Relaxed structures: Fm-3m Pd(111) on P63/mmc Co(0001)

3 cells of Pd(111) on 4 of Co(0001), with [11-2] along [11-20]; the film is strained by +3.3% and +3.3% in the plane and −2.9% along its normal. The learned potential PET-MAD placed the film on the substrate, for up to three pairs of terminations. DFT then relaxed up to 6 Å on each side of the interface, with the rest of the substrate held and the rest of the film rigid, and the same atoms of each slab alone.

The interface (Co24Pd18), relaxed in r2SCAN+rVV10:
42
Lattice="4.9325 0 0 -2.4663 4.2717 0 0 0 38.4" pbc="T T F"
Co 0 1.424 7.671
Co 2.466 1.424 7.671
Co -1.233 3.56 7.671
Co 1.233 3.56 7.671
Co 1.233 0.712 9.673
Co 3.699 0.712 9.673
Co 0 2.848 9.673
Co 2.466 2.848 9.673
Co 0 1.424 11.674
Co 2.466 1.424 11.674
Co -1.233 3.56 11.674
Co 1.233 3.56 11.674
Co 1.237 0.71 13.645
Co 3.703 0.705 13.638
Co 0.008 2.849 13.637
Co 2.465 2.849 13.639
Co -0.028 1.441 15.679
Co 2.472 1.438 15.681
Co -1.241 3.549 15.681
Co 1.225 3.566 15.731
Co 1.216 0.721 17.5
Co 3.693 0.717 17.729
Co 2.462 2.846 17.727
Co -0.008 2.861 17.732
Pd 1.254 0.714 19.868
Pd -1.217 2.138 19.861
Pd 1.245 3.564 19.862
Pd 2.887 0.702 22.078
Pd 0.421 2.125 22.077
Pd -2.046 3.549 22.076
Pd 4.528 0.697 24.268
Pd 2.063 2.122 24.27
Pd -0.402 3.543 24.268
Pd 1.237 0.691 26.448
Pd 3.703 2.115 26.448
Pd 1.237 3.539 26.448
Pd 2.882 0.69 28.601
Pd 0.415 2.114 28.601
Pd 2.882 3.538 28.601
Pd 4.527 0.692 30.78
Pd 2.06 2.116 30.78
Pd -0.406 3.54 30.78

The strained slab of Fm-3m Pd(111) alone (Pd18), relaxed in r2SCAN+rVV10:
18
Lattice="4.9325 0 0 -2.4663 4.2717 0 0 0 24" pbc="T T F"
Pd 1.248 0.707 6.59
Pd -1.218 2.133 6.591
Pd 1.245 3.556 6.59
Pd 2.89 0.707 8.771
Pd 0.421 2.131 8.772
Pd -2.046 3.553 8.771
Pd -0.4 0.703 10.922
Pd 2.065 2.127 10.922
Pd -0.401 3.552 10.922
Pd 1.246 0.701 13.077
Pd -1.221 2.125 13.077
Pd 1.245 3.549 13.077
Pd 2.89 0.7 15.23
Pd 0.424 2.123 15.23
Pd -2.042 3.547 15.23
Pd -0.397 0.702 17.41
Pd 2.069 2.126 17.41
Pd -0.397 3.55 17.41
